Rb4ZrTiP4 (I222)

Rb4ZrTiP4 was modelled from Rb2TiSb2 (Ibam; itself a constructed crystal) by replacing 50% of the Ti by Zr in an ordered pattern, then replacing Sb by P.

How was it computed?
The geometry is from HSE06 (our DFT code, 420 eV cutoff) under symmetry constraints. Values from r2SCAN (our DFT code) and r2SCAN+SOC (our DFT code) follow a separate relaxation.

Computing times, on virtual CPUs of a shared AMD EPYC server
Method | k-points | One run
HSE06 (our DFT code) | 3×3×3 | 55 s on 2 CPUs
r2SCAN (our DFT code) | 5×5×5 | 1.7 min on 1 CPU
r2SCAN+SOC (our DFT code) | 5×5×5 | 78 s on 2 CPUs
DD-RSH-CAM (our DFT code) | 3×3×3 | 59 s on 2 CPUs
PBEsol+DMFT (w2dynamics) | 6×6×6 | not given
One run is the wall time to compute the 10-atom cell from scratch, at fixed geometry with those k-points, plus any analysis of its bands, orbitals and charges, which differs between methods. One run of DD-RSH-CAM (our DFT code) leaves out the run for its permittivity. Semilocal runs correct the energies, forces and stresses of HSE06 (our DFT code) for a coarse k-mesh, and a single run's time leaves them out. DMFT's k-points and times are for primitive cells, which can have fewer atoms, and one run covers its bands and all the iterations of its loop.

The formation energy's elemental references include orthorhombic P. The HSE06 k-mesh is coarse, which can put its gap about 0.05 eV off.

Where are the atoms?
The crystal is orthorhombic (I222). Its primitive cell in fractional coordinates:
a, b, c = 8.412, 8.412, 8.412 Å; α, β, γ = 127.26°, 72.66°, 133.83°
Zr 0.75 0.75 0
Ti 0.25 0.25 0
Rb 0.8491 0.6439 0.4886
Rb 0.1553 0.3605 0.5114
Rb 0.6509 0.1395 0.7948
Rb 0.3447 0.8561 0.2052
P 0.5804 0.661 0.2683
P 0.3928 0.3121 0.7317
P 0.9196 0.1879 0.0806
P 0.1072 0.839 0.9194

What does the calculation predict?
Property | HSE06 | r2SCAN | r2SCAN+SOC
Band gap (eV) | 1.21 | 0.84 | 0.84
Formation energy (eV/atom) | −0.761 | −0.842 | −0.843
Volume per atom (Å³) | 33.41 | 33.37 | 33.38
Bulk modulus (GPa) | 23 | 24 | n/a
Harmonic-mean electron mass (m_e) | n/a | 1.579 | n/a
Harmonic-mean hole mass (m_e) | n/a | 0.45 | n/a

In HSE06 the gap is direct. LDA in the program VASP disagrees on the band gap, giving 0.47 eV. The hybrid DD-RSH-CAM in our DFT code disagrees on the band gap, giving 1.56 eV. Dynamical mean-field theory (PBEsol+DMFT in w2dynamics; U = 3.7 eV and J = 0.57 eV on Ti d; a static U of 2 eV on P p) describes the paramagnet at 600 K. Such results depend on U and J, and a gap is typically 0.6 eV off. The paramagnet is an insulator, whose states are 5% Ti d just below the gap and 49% just above. It has a gap of about 0.7 eV and no large unscreened d moment.

What is known of its stability?
At 0 K, PBEsol in our DFT code finds no imaginary vibration at the zone centre.